Relaxed structures from a DFT study of Y on Si's site in SiO2 (P3221)

They can include metastable forms and reference structures, such as a clean host or a free molecule. Learned potentials proposed many of the starting structures, and made any amorphous part.

A periodic cell (O96Si47Y, net moment 1 μB), relaxed in HSE06:
144
Lattice="-12.4556 4.3147 0 -2.4911 -12.9442 0 7.4733 4.3147 10.9336" pbc="T T T"
Si -3.615 -6.433 0.009
Si -6.175 -2.047 0.006
Si -8.655 2.242 0.01
Si -8.642 -6.447 0.074
Si -11.236 -1.623 0.054
O -7.147 -6.279 0.65
O -12.055 -6.133 0.563
O -4.717 -10.463 0.667
O -2.223 -6.095 0.739
O -9.771 -1.506 0.731
O -7.246 2.51 0.742
O -12.288 2.552 0.708
O -4.789 -1.774 0.772
O -2.193 -11.086 1.074
O -4.662 -6.964 1.107
O -2.302 -2.555 1.071
O -7.327 -2.427 1.061
O -4.732 1.813 1.102
O -9.769 1.855 1.106
O -9.638 -7.033 1.247
O -12.168 -2.34 1.199
Si -3.639 -10.86 1.798
Si -6.099 -6.709 1.777
Si -11.079 -6.63 1.823
Si -3.686 -2.252 1.841
Si -8.731 -2.132 1.792
Si -6.152 2.043 1.83
Si -11.204 2.071 1.803
Si -1.162 -6.502 1.881
O -9.256 -3.511 2.444
O -6.599 -8.052 2.505
O -11.758 -7.911 2.499
O 0.813 -3.623 2.511
O -6.62 0.664 2.514
O -1.583 -7.903 2.566
O -4.179 -3.598 2.573
O -1.603 0.752 2.579
O -3.496 -9.665 2.867
O -5.981 -5.533 2.857
O -11.009 -5.402 2.863
O -3.477 -1.066 2.91
O 1.374 -1.103 2.944
O -1.111 -5.36 3.014
O -8.548 -1.054 2.98
O -6.017 3.163 2.984
Si -7.562 -8.657 3.642
Si -2.57 -8.598 3.64
Si -5.169 -4.365 3.592
Si -10.083 -4.284 3.586
Si -0.104 -4.283 3.664
Si -7.543 0 3.658
Si -2.579 0.034 3.658
Si -10.137 4.303 3.651
O -6.311 -3.358 4.141
O -8.499 -7.533 4.313
O -3.516 -7.501 4.342
O -1.003 -3.148 4.35
O -11.017 -3.237 4.378
O -8.398 1.126 4.422
O -3.556 1.119 4.352
O 1.406 1.084 4.394
O -9.109 -5.011 4.65
O -6.604 -0.771 4.714
O -9.153 3.617 4.725
O -1.691 -9.339 4.772
O -4.273 -5.016 4.769
O 0.851 -5.004 4.75
O -1.69 -0.659 4.809
O -4.119 3.649 4.777
Si -6.231 -2.226 5.291
Si -8.657 -6.36 5.411
Si -3.714 -6.355 5.466
Si 1.3 -6.374 5.473
Si -1.197 -2.033 5.496
Si -8.647 2.295 5.499
Si -3.699 2.266 5.477
Si 1.292 2.254 5.496
O -4.698 -2.256 5.745
O -7.249 -6.111 6.153
O -2.302 -6.049 6.181
O -9.747 -1.806 6.222
O 0.218 -1.746 6.207
O -2.274 2.457 6.212
O 2.708 2.521 6.206
O -7.287 2.652 6.285
O 0.188 -6.827 6.547
O -7.237 -2.587 6.503
O -7.258 6.147 6.515
O -4.77 -6.878 6.573
O -2.252 -2.584 6.574
O 2.702 -2.515 6.563
O 0.232 1.797 6.626
O -4.794 1.889 6.584
Si -3.79 -2.468 7.065
Si -6.199 -6.614 7.271
Si -1.222 -6.549 7.274
Si -8.62 -2.289 7.272
Si 1.293 -2.236 7.298
Si -1.192 2.055 7.32
Si 3.811 2.074 7.298
Si -6.174 2.175 7.354
O -4.187 -3.851 7.827
O -1.743 -7.919 7.947
O -9.1 -3.629 8.02
O 0.804 -3.595 8.01
O -4.071 -1.261 8.027
O -1.776 0.63 7.967
O 3.353 0.716 8.037
O -6.597 0.758 7.995
O -4.202 4.967 7.974
O -6.086 -5.508 8.441
O -1.033 -5.435 8.419
O -8.379 -1.148 8.394
O 1.463 -1.075 8.399
O 3.96 3.236 8.406
O -1.044 3.165 8.462
O -6.06 3.276 8.53
Si -5.073 -4.414 9.042
Si 2.359 -8.575 9.122
Si -0.132 -4.299 9.122
Si -7.465 -0.026 9.085
Si 2.418 -0.014 9.135
Si -0.099 4.304 9.112
Si -5.184 4.478 9.162
O -6.163 5.675 9.637
O 1.393 -7.441 9.734
Y -3.584 -0.231 9.7
O -3.777 1.81 9.683
O -5.97 -3.286 9.789
O -1.116 -3.242 9.822
O 4.054 -3.317 9.88
O 1.486 1.064 9.884
O -1.041 5.36 9.873
O -6.387 -0.714 10.118
O -4.108 -5.047 10.167
O 0.83 -4.954 10.249
O 3.345 -0.784 10.208
O 0.915 3.622 10.156
O 5.707 3.768 10.353
O -1.76 -0.759 10.515
O -4.372 4.123 10.525
Si 1.306 -6.34 10.913
Si -6.086 -2.122 10.882
Si 6.214 2.345 10.92

A periodic cell (O96Si47Y, charge -1), relaxed in HSE06:
144
Lattice="-12.4556 4.3147 0 -2.4911 -12.9442 0 7.4733 4.3147 10.9336" pbc="T T T"
Si -6.19 -2.047 0.009
Si -1.237 -1.995 0.003
Si -8.721 2.193 0.021
Si -8.614 -6.454 0.1
Si -11.276 -1.767 0.1
O -9.739 -1.7 0.635
O -4.734 -10.488 0.692
O -7.107 -6.387 0.676
O -12.144 -6.237 0.653
O -2.182 -5.988 0.661
O -12.277 2.54 0.742
O -7.288 2.458 0.708
O -4.794 -1.752 0.757
O -2.219 -11.21 1.076
O -4.59 -6.929 1.109
O -7.283 -2.5 1.099
O -2.307 -2.51 1.097
O -4.762 1.794 1.096
O -9.642 -7.03 1.23
O -9.794 1.772 1.153
O -12.152 -2.138 1.417
Si -3.632 -10.907 1.8
Si -11.092 -6.657 1.816
Si -6.034 -6.735 1.797
Si -8.718 -2.206 1.774
Si -3.705 -2.221 1.849
Si -6.184 2.053 1.807
Si -1.222 -6.401 1.891
Si -11.218 2.052 1.859
O -1.7 -7.827 2.452
O -9.216 -3.546 2.513
O -6.492 -8.072 2.57
O -11.637 -7.981 2.553
O -4.186 -3.577 2.572
O 0.701 -3.595 2.589
O -6.632 0.701 2.551
O -1.633 0.724 2.593
O -3.469 -9.706 2.866
O -5.954 -5.529 2.854
O -10.998 -5.44 2.881
O -8.566 -1.045 2.893
O -3.53 -1.047 2.938
O -6.049 3.24 2.887
O 1.423 -1.118 2.985
O -1.287 -5.301 3.071
Si -7.583 -8.637 3.617
Si -2.547 -8.598 3.581
Si -5.131 -4.38 3.605
Si -10.106 -4.312 3.61
Si -7.572 -0.025 3.639
Si -0.219 -4.282 3.727
Si -2.6 0.034 3.69
Si -10.06 4.276 3.68
O -8.504 -7.47 4.239
O -6.242 -3.39 4.229
O -3.492 -7.568 4.384
O -11.063 -3.257 4.364
O -8.45 1.058 4.442
O -3.541 1.137 4.398
O 1.49 1.078 4.4
O -1.103 -3.186 4.487
O -1.48 -9.283 4.573
O -4.208 -5.052 4.746
O -9.152 -4.996 4.726
O -6.624 -0.813 4.673
O 0.755 -5.049 4.763
O -1.702 -0.685 4.812
O -9.095 3.576 4.77
O -4.284 3.623 4.819
Si -6.224 -2.221 5.341
Si -8.64 -6.363 5.405
Si 1.424 2.344 5.398
Si -3.689 -6.392 5.475
Si 1.258 -6.407 5.468
Si -8.605 2.24 5.527
Si -3.642 2.32 5.5
Si -1.238 -2.016 5.586
O -4.723 -2.163 5.893
O -2.184 2.729 6.038
O -7.212 -6.12 6.111
O 2.856 2.569 6.104
O -2.281 -6.081 6.194
O -9.774 -1.812 6.178
O 0.219 -1.773 6.231
O -7.189 2.52 6.251
O -7.27 -2.565 6.518
O 0.347 2.077 6.536
O -7.18 6.083 6.549
O -4.76 -6.875 6.585
O 0.194 -6.875 6.586
O 2.735 -2.51 6.609
O -2.287 -2.477 6.72
O -4.641 1.867 6.696
Si -1.144 2.128 7.146
Si -3.843 -2.499 7.215
Si -6.202 -6.635 7.263
Si -1.216 -6.569 7.305
Si -8.66 -2.248 7.263
Si 1.309 -2.241 7.317
Si 3.86 2.065 7.262
Si -6.094 2.092 7.373
O -1.608 0.699 7.581
O -4.225 -3.971 7.805
O -4.232 4.941 7.931
O -1.742 -7.914 8.009
O 3.332 -7.903 8.023
O 0.833 -3.603 8.031
O -6.539 0.68 8.001
O 3.323 0.723 7.978
O 3.993 -5.381 8.341
O -1.025 -5.422 8.415
O -4.138 -1.464 8.355
O 1.46 -1.075 8.413
O -1.093 3.184 8.391
O 3.995 3.212 8.389
O -6.138 -5.555 8.459
O -6.054 3.23 8.521
Si 2.374 -8.591 9.118
Si -5.128 -4.448 9.058
Si -0.12 -4.3 9.134
Si -7.486 -0.024 9.093
Y -2.868 0.004 9.086
Si 2.406 0.017 9.111
Si -0.17 4.282 9.106
Si -5.151 4.413 9.155
O -6.122 5.584 9.712
O 1.39 -7.494 9.769
O -6.022 -3.303 9.759
O -1.1 -3.234 9.822
O 4.06 -3.212 9.8
O 1.487 1.109 9.844
O -4.046 1.496 9.899
O -1.127 5.337 9.858
O -4.196 -5.086 10.212
O -6.609 -0.775 10.213
O 3.331 -0.714 10.211
O 0.811 3.614 10.201
O 0.831 -4.985 10.251
O 5.754 3.726 10.31
O -4.249 3.997 10.431
O -1.607 -0.719 10.574
Si 1.3 -6.37 10.925
Si -6.111 -2.151 10.885
Si 3.886 -2.056 10.905

A periodic cell (O96Si47Y, net moment 1 μB), relaxed in DD-r2SCAN (41.7% exact exchange):
144
Lattice="-12.2604 4.2471 0 -2.4521 -12.7414 0 7.3562 4.2471 10.7833" pbc="T T T"
Si -3.567 -6.295 0.018
Si -6.077 -1.987 0.008
Si -11.007 -1.556 0.02
Si -8.501 2.242 0.011
Si -8.518 -6.288 0.078
O -4.617 -10.269 0.639
O -11.863 -6.067 0.572
O -7.02 -6.13 0.621
O -2.158 -5.98 0.694
O -4.665 -1.764 0.711
O -12.049 2.547 0.68
O -7.079 2.47 0.697
O -9.588 -1.435 0.752
O -2.151 -10.947 1.093
O -4.57 -6.817 1.143
O -2.211 -2.513 1.101
O -11.949 -2.394 1.071
O -7.177 -2.381 1.096
O -9.569 1.843 1.13
O -4.613 1.766 1.134
O -9.454 -6.921 1.256
Si -3.594 -10.717 1.785
Si -10.895 -6.558 1.819
Si -6.022 -6.596 1.765
Si -1.107 -6.455 1.8
Si -3.619 -2.251 1.813
Si -8.582 -2.108 1.801
Si -11.01 2.038 1.787
Si -6.043 1.983 1.814
O -6.542 -7.949 2.43
O -1.572 -7.844 2.448
O -9.133 -3.485 2.399
O -11.558 -7.846 2.467
O -4.136 -3.606 2.484
O -6.545 0.611 2.457
O -11.461 0.658 2.452
O -1.635 0.693 2.51
O -3.461 -9.564 2.882
O -5.948 -5.471 2.89
O -10.857 -5.354 2.871
O -3.475 -1.104 2.915
O -1.017 -5.368 2.962
O -8.426 -1.085 3.022
O 1.333 -1.112 2.956
O -5.946 3.071 2.985
Si -7.47 -8.523 3.596
Si -2.539 -8.458 3.574
Si -5.112 -4.293 3.554
Si -9.951 -4.217 3.556
Si -0.101 -4.23 3.607
Si -7.445 0.01 3.636
Si -2.582 0.013 3.618
Si -10.001 4.243 3.627
O -6.189 -3.23 4.083
O -8.392 -7.39 4.242
O -3.46 -7.326 4.22
O -1.038 -3.112 4.245
O -10.875 -3.149 4.304
O -3.531 1.116 4.29
O 1.358 1.132 4.291
O -8.296 1.165 4.329
O -8.983 -4.895 4.638
O -1.663 -9.123 4.737
O -4.219 -4.897 4.74
O 0.842 -4.875 4.731
O -6.511 -0.69 4.727
O -9.056 3.61 4.749
O -4.06 3.625 4.734
O -1.683 -0.645 4.764
Si -6.092 -2.139 5.253
Si -8.502 -6.243 5.354
Si -3.633 -6.235 5.384
Si 1.306 -6.244 5.416
Si -1.167 -2.017 5.407
Si -8.504 2.283 5.449
Si -3.619 2.253 5.414
Si 1.295 2.266 5.418
O -4.566 -2.15 5.684
O -7.078 -6.017 6.044
O -2.212 -5.951 6.061
O -9.526 -1.778 6.108
O 0.271 -1.763 6.053
O -2.181 2.419 6.094
O 2.729 2.501 6.072
O -7.124 2.612 6.183
O -4.642 -6.79 6.503
O 0.245 -6.689 6.526
O -2.167 -2.56 6.524
O -7.053 -2.549 6.47
O 2.716 -2.494 6.543
O -7.088 6.051 6.489
O 0.291 1.794 6.571
O -4.666 1.877 6.55
Si -3.695 -2.446 7.001
Si -6.072 -6.541 7.174
Si -1.189 -6.449 7.188
Si -8.453 -2.276 7.186
Si 1.279 -2.235 7.198
Si -1.147 2.006 7.227
Si 3.763 2.032 7.204
Si -6.057 2.137 7.276
O -4.14 -3.842 7.68
O -1.721 -7.822 7.813
O -1.711 0.564 7.825
O -4.149 4.849 7.843
O -8.97 -3.611 7.889
O 0.766 -3.583 7.88
O -6.483 0.726 7.901
O 3.262 0.678 7.889
O -3.986 -1.311 8.023
O 4.007 -5.411 8.327
O 1.39 -1.086 8.302
O 3.863 3.163 8.334
O -5.985 -5.475 8.366
O -1.072 -5.363 8.354
O -1.032 3.086 8.383
O -5.999 3.212 8.464
Si -5.007 -4.344 8.919
Si 2.296 -8.433 9.006
Si -0.175 -4.215 9.014
Si -7.368 -0.022 8.986
Si 2.328 -0.004 9
Si -0.119 4.25 8.99
Si -5.12 4.42 9.046
O -3.6 1.887 9.465
O -6.07 5.633 9.492
O 1.356 -7.272 9.575
O -5.912 -3.208 9.616
Y -3.633 -0.165 9.644
O 3.954 -3.232 9.734
O -1.123 -3.111 9.656
O 1.407 1.096 9.7
O -1.057 5.332 9.692
O -6.296 -0.672 10.037
O -4.05 -4.903 10.072
O 3.248 -0.726 10.095
O 0.873 3.628 10.073
O 0.761 -4.834 10.164
O 5.59 3.749 10.25
O -1.797 -0.68 10.438
O -4.322 4.098 10.413
Si -5.999 -2.099 10.748
Si 1.285 -6.211 10.775
Si 6.136 2.341 10.782

A periodic cell (O96Si47Y, charge -1), relaxed in DD-r2SCAN (41.7% exact exchange):
144
Lattice="-12.2604 4.2471 0 -2.4521 -12.7414 0 7.3562 4.2471 10.7833" pbc="T T T"
Si -6.086 -1.994 0.008
Si -1.202 -1.932 0.009
Si -8.569 2.183 0.019
Si -8.449 -6.298 0.101
Si -11.092 -1.713 0.104
O -4.613 -10.29 0.646
O -6.939 -6.246 0.632
O -11.902 -6.139 0.609
O -2.102 -5.889 0.631
O -9.554 -1.674 0.593
O -4.671 -1.73 0.699
O -7.126 2.419 0.664
O -12.04 2.53 0.704
O -2.139 -11.026 1.097
O -4.473 -6.81 1.144
O -7.13 -2.453 1.126
O -2.22 -2.469 1.124
O -4.634 1.774 1.126
O -9.432 -6.904 1.239
O -9.599 1.75 1.169
O -11.921 -2.106 1.429
Si -3.563 -10.743 1.774
Si -10.892 -6.572 1.788
Si -5.93 -6.642 1.781
Si -8.578 -2.19 1.752
Si -3.636 -2.209 1.82
Si -11.03 2.016 1.837
Si -6.071 1.995 1.787
Si -1.184 -6.32 1.87
O -1.675 -7.743 2.39
O -6.438 -7.984 2.485
O -11.448 -7.904 2.473
O -4.145 -3.567 2.491
O 0.662 -3.555 2.525
O -9.096 -3.521 2.459
O -6.543 0.634 2.47
O -1.646 0.684 2.507
O -3.428 -9.587 2.873
O -5.89 -5.488 2.881
O -10.847 -5.394 2.881
O -8.472 -1.056 2.888
O -3.512 -1.066 2.931
O -5.983 3.135 2.904
O 1.385 -1.121 2.982
O -1.28 -5.254 3.06
Si -2.53 -8.448 3.539
Si -7.49 -8.506 3.573
Si -5.078 -4.305 3.563
Si -9.974 -4.246 3.574
Si -7.486 -0.015 3.585
Si -2.591 0.038 3.631
Si -9.917 4.23 3.624
Si -0.239 -4.207 3.681
O -6.163 -3.281 4.14
O -8.396 -7.331 4.168
O -3.471 -7.384 4.272
O -10.922 -3.18 4.294
O -8.34 1.117 4.317
O 1.458 1.143 4.267
O -3.512 1.157 4.309
O -1.119 -3.102 4.403
O -1.493 -9.064 4.587
O -9.023 -4.886 4.7
O -4.165 -4.913 4.729
O 0.733 -4.926 4.732
O -6.564 -0.749 4.664
O -1.688 -0.63 4.761
O -8.982 3.591 4.758
O -4.209 3.618 4.782
Si -8.49 -6.247 5.343
Si -6.117 -2.153 5.275
Si 1.42 2.342 5.327
Si -3.618 -6.255 5.401
Si 1.255 -6.278 5.403
Si -8.459 2.245 5.445
Si -3.566 2.311 5.427
Si -1.211 -1.952 5.512
O -4.613 -2.104 5.782
O -2.097 2.677 5.929
O -7.052 -6.025 6.003
O 2.86 2.534 5.991
O -2.196 -5.974 6.075
O -9.565 -1.776 6.055
O 0.255 -1.738 6.113
O -7.032 2.497 6.128
O -4.635 -6.77 6.529
O -7.103 -2.535 6.475
O 2.736 -2.476 6.542
O 0.397 2.011 6.484
O -7.021 5.993 6.509
O 0.243 -6.74 6.555
O -4.525 1.854 6.637
O -2.224 -2.421 6.66
Si -1.098 2.06 7.047
Si -3.777 -2.466 7.112
Si -6.082 -6.55 7.168
Si -1.188 -6.47 7.215
Si -8.507 -2.231 7.169
Si 1.302 -2.23 7.212
Si 3.809 2.017 7.174
Si -5.986 2.062 7.274
O -1.582 0.639 7.443
O -4.175 -3.929 7.673
O 3.25 0.677 7.843
O -4.169 4.833 7.807
O -1.735 -7.82 7.863
O 3.253 -7.816 7.881
O 0.795 -3.593 7.875
O -6.457 0.658 7.867
O 3.914 -5.328 8.267
O -4.11 -1.464 8.255
O 1.424 -1.108 8.339
O -1.085 3.086 8.301
O 3.894 3.135 8.318
O -6.05 -5.497 8.372
O -1.057 -5.355 8.351
O -5.991 3.178 8.426
Si -5.064 -4.37 8.935
Si 2.305 -8.449 8.999
Si -0.149 -4.216 9.01
Si -7.386 -0.014 8.975
Y -2.849 0.012 8.966
Si 2.342 0.015 8.992
Si -0.191 4.215 8.978
Si -5.089 4.355 9.035
O 1.349 -7.324 9.609
O -5.958 -3.224 9.601
O 3.971 -3.125 9.646
O -6.037 5.541 9.558
O -1.089 -3.103 9.651
O 1.424 1.123 9.673
O -4.023 1.517 9.747
O -1.139 5.291 9.684
O -4.136 -4.959 10.101
O -6.508 -0.721 10.105
O 3.26 -0.657 10.118
O 0.776 3.6 10.096
O 0.786 -4.855 10.15
O 5.636 3.71 10.204
O -4.199 3.975 10.316
O -1.585 -0.636 10.48
Si -5.997 -2.096 10.735
Si 1.293 -6.231 10.781
Si 3.837 -1.997 10.768

A periodic cell (O96Si47Y, charge -1), relaxed in r2SCAN:
144
Lattice="-12.2978 4.2601 0 -2.4596 -12.7802 0 7.3787 4.2601 10.8319" pbc="T T T"
Si -6.1 -1.992 0.002
Si -1.197 -1.932 0.01
Si -8.584 2.207 0.016
Si -8.463 -6.302 0.104
Si -11.118 -1.726 0.099
O -4.601 -10.3 0.625
O -6.929 -6.261 0.612
O -11.913 -6.144 0.591
O -2.081 -5.902 0.613
O -9.558 -1.681 0.573
O -7.115 2.44 0.643
O -4.653 -1.731 0.666
O -12.048 2.557 0.686
O -2.121 -11.067 1.126
O -4.459 -6.826 1.189
O -7.123 -2.468 1.154
O -2.196 -2.49 1.154
O -9.599 1.754 1.193
O -4.617 1.766 1.154
O -9.435 -6.932 1.26
O -11.931 -2.139 1.447
Si -3.571 -10.783 1.781
Si -5.945 -6.667 1.8
Si -10.918 -6.599 1.796
Si -8.597 -2.209 1.761
Si -3.643 -2.231 1.822
Si -11.055 2.018 1.844
Si -6.08 1.99 1.795
Si -1.177 -6.36 1.873
O -1.681 -7.802 2.375
O -11.486 -7.955 2.461
O -6.459 -8.034 2.485
O -9.119 -3.562 2.457
O -4.168 -3.611 2.471
O 0.665 -3.59 2.511
O -6.567 0.605 2.455
O -1.664 0.655 2.484
O -3.462 -9.638 2.916
O -5.95 -5.515 2.926
O -10.901 -5.426 2.917
O -8.524 -1.075 2.921
O -6.017 3.123 2.945
O -3.554 -1.091 2.961
O 1.367 -1.137 3.019
O -1.292 -5.296 3.085
Si -7.52 -8.536 3.598
Si -2.55 -8.474 3.556
Si -10.013 -4.261 3.596
Si -5.111 -4.313 3.58
Si -7.527 -0.01 3.598
Si -2.615 0.034 3.638
Si -9.961 4.25 3.64
Si -0.247 -4.221 3.69
O -6.197 -3.259 4.145
O -8.442 -7.344 4.177
O -3.509 -7.387 4.263
O -10.978 -3.173 4.298
O -8.397 1.151 4.298
O -3.549 1.175 4.301
O 1.435 1.172 4.257
O -1.15 -3.097 4.39
O -1.505 -9.056 4.64
O -9.054 -4.878 4.749
O -6.599 -0.711 4.717
O -4.184 -4.899 4.768
O 0.737 -4.909 4.774
O -1.695 -0.605 4.792
O -9.021 3.641 4.807
O -4.219 3.654 4.834
Si -6.129 -2.135 5.306
Si -8.51 -6.26 5.376
Si -3.625 -6.263 5.422
Si 1.266 -6.284 5.43
Si 1.429 2.361 5.352
Si -1.211 -1.951 5.528
Si -8.484 2.266 5.463
Si -3.571 2.318 5.452
O -4.602 -2.078 5.793
O -2.079 2.675 5.943
O -7.048 -6.033 6.017
O 2.898 2.548 5.992
O -2.178 -5.98 6.076
O -9.565 -1.771 6.059
O 0.28 -1.738 6.111
O -7.031 2.514 6.124
O -7.093 -2.548 6.534
O 0.432 2.006 6.545
O -4.622 -6.803 6.577
O 0.271 -6.76 6.611
O 2.768 -2.498 6.589
O -7.017 5.998 6.568
O -2.208 -2.439 6.703
O -4.521 1.837 6.682
Si -3.781 -2.468 7.144
Si -1.089 2.045 7.086
Si -6.09 -6.578 7.204
Si -1.189 -6.496 7.247
Si -8.527 -2.251 7.205
Si 1.309 -2.252 7.24
Si 3.822 2.01 7.207
Si -6.005 2.057 7.301
O -1.567 0.603 7.471
O -4.192 -3.95 7.692
O -4.178 4.822 7.829
O -1.745 -7.87 7.87
O 3.256 -7.877 7.888
O 0.788 -3.637 7.882
O -6.499 0.638 7.881
O 3.251 0.647 7.856
O 3.895 -5.368 8.337
O -4.128 -1.467 8.305
O -6.079 -5.527 8.431
O -1.096 -5.384 8.412
O 1.404 -1.138 8.399
O -1.109 3.075 8.359
O 3.872 3.126 8.377
O -6.032 3.177 8.471
Si 2.298 -8.48 9.037
Si -5.087 -4.375 8.976
Si -0.168 -4.227 9.049
Si -7.432 -0.013 9.022
Y -2.846 0.009 9.014
Si 2.332 0.011 9.032
Si -0.204 4.229 9.015
Si -5.11 4.362 9.074
O 1.336 -7.33 9.631
O -6.004 -3.217 9.628
O -6.069 5.564 9.588
O -1.11 -3.084 9.672
O 3.946 -3.121 9.678
O 1.395 1.14 9.687
O -1.162 5.329 9.703
O -4.049 1.518 9.773
O -4.143 -4.936 10.165
O 0.776 -4.846 10.214
O -6.533 -0.692 10.175
O 3.261 -0.63 10.19
O 0.774 3.641 10.161
O 5.646 3.738 10.265
O -4.21 3.996 10.373
O -1.575 -0.602 10.557
Si 1.304 -6.239 10.828
Si -6.011 -2.089 10.785
Si 3.849 -1.991 10.824

A periodic cell (O96Si47Y, net moment 1 μB), relaxed in HSEsol:
144
Lattice="-12.3311 4.2716 0 -2.4662 -12.8149 0 7.3987 4.2716 10.8366" pbc="T T T"
Si -3.569 -6.346 0.031
Si -6.099 -2.002 0.013
Si -8.552 2.246 0.01
Si -8.53 -6.341 0.07
Si -11.102 -1.582 0.053
O -11.902 -6.066 0.54
O -4.634 -10.342 0.639
O -7.027 -6.2 0.62
O -2.153 -6.031 0.711
O -4.688 -1.756 0.727
O -9.631 -1.47 0.706
O -7.127 2.493 0.706
O -12.124 2.552 0.678
O -2.138 -10.979 1.094
O -2.228 -2.542 1.104
O -7.21 -2.395 1.101
O -9.63 1.839 1.129
O -4.641 1.782 1.133
O -4.569 -6.88 1.165
O -11.999 -2.338 1.197
O -9.5 -6.94 1.252
Si -3.593 -10.765 1.788
Si -6.031 -6.651 1.781
Si -10.952 -6.569 1.808
Si -3.634 -2.254 1.83
Si -8.632 -2.115 1.789
Si -11.076 2.046 1.79
Si -6.076 2.003 1.82
Si -1.122 -6.462 1.865
O -9.174 -3.5 2.401
O -6.552 -8.006 2.459
O -11.634 -7.861 2.451
O -1.563 -7.864 2.523
O -4.159 -3.606 2.518
O 0.8 -3.608 2.469
O -6.571 0.62 2.465
O -1.604 0.71 2.531
O -3.478 -9.597 2.882
O -5.968 -5.505 2.895
O -10.92 -5.367 2.872
O -3.466 -1.092 2.924
O -1.09 -5.345 3.016
O -8.493 -1.066 3.002
O 1.346 -1.108 2.95
O -5.976 3.097 2.997
Si -7.504 -8.573 3.62
Si -2.558 -8.506 3.618
Si -5.143 -4.317 3.575
Si -9.999 -4.233 3.564
Si -0.111 -4.234 3.638
Si -7.491 0.011 3.636
Si -2.573 0.032 3.634
Si -10.051 4.279 3.62
O -6.261 -3.277 4.097
O -8.437 -7.432 4.256
O -3.5 -7.381 4.266
O -10.929 -3.164 4.32
O -1.023 -3.091 4.283
O -3.546 1.133 4.294
O 1.362 1.127 4.31
O -8.34 1.17 4.345
O -9.029 -4.924 4.648
O -6.559 -0.713 4.724
O -9.087 3.64 4.734
O -1.705 -9.2 4.792
O -4.248 -4.926 4.769
O 0.841 -4.903 4.753
O -1.686 -0.618 4.805
O -4.087 3.646 4.774
Si -6.152 -2.169 5.262
Si -8.561 -6.28 5.374
Si -3.668 -6.27 5.424
Si 1.304 -6.282 5.438
Si -3.654 2.256 5.442
Si -1.178 -2 5.454
Si 1.276 2.248 5.459
Si -8.552 2.307 5.456
O -4.612 -2.194 5.677
O -7.138 -6.048 6.083
O -2.241 -5.977 6.104
O -9.6 -1.78 6.148
O 0.253 -1.731 6.127
O -2.217 2.418 6.147
O 2.708 2.496 6.131
O -7.171 2.652 6.199
O -4.685 -6.822 6.547
O 0.229 -6.746 6.537
O -7.112 -2.563 6.496
O 2.719 -2.489 6.547
O -7.152 6.083 6.499
O -2.2 -2.56 6.554
O 0.26 1.748 6.606
O -4.713 1.863 6.571
Si -3.744 -2.459 7.011
Si -6.123 -6.571 7.218
Si -1.201 -6.492 7.22
Si -8.515 -2.285 7.224
Si 1.291 -2.236 7.241
Si 3.776 2.035 7.244
Si -1.172 1.999 7.279
Si -6.109 2.15 7.299
O -4.165 -3.858 7.718
O -1.734 -7.873 7.848
O -9.022 -3.636 7.926
O 0.786 -3.605 7.909
O -1.78 0.582 7.911
O -6.565 0.732 7.899
O 3.303 0.668 7.945
O -4.17 4.878 7.889
O -4.056 -1.295 8.011
O -6.037 -5.491 8.409
O -1.059 -5.403 8.391
O 4.017 -5.445 8.376
O 1.422 -1.104 8.372
O -1.041 3.097 8.429
O 3.886 3.176 8.373
O -6.035 3.228 8.494
Si 2.314 -8.492 9.049
Si -5.037 -4.368 8.963
Si -0.151 -4.252 9.05
Si -7.413 -0.021 9.019
Si -0.112 4.265 9.035
Si 2.369 -0.015 9.067
Si -5.148 4.433 9.092
O -6.112 5.647 9.537
O 1.364 -7.333 9.626
Y -3.548 -0.196 9.623
O -3.736 1.843 9.565
O -5.935 -3.224 9.671
O -1.115 -3.156 9.706
O -1.056 5.347 9.748
O 3.978 -3.256 9.785
O 1.438 1.089 9.766
O -4.069 -4.945 10.11
O -6.322 -0.663 10.061
O 0.896 3.636 10.11
O 0.799 -4.87 10.2
O 3.293 -0.735 10.17
O 5.629 3.757 10.297
O -1.723 -0.688 10.447
O -4.341 4.116 10.465
Si 1.303 -6.258 10.824
Si -6.014 -2.085 10.786
Si 6.168 2.338 10.832
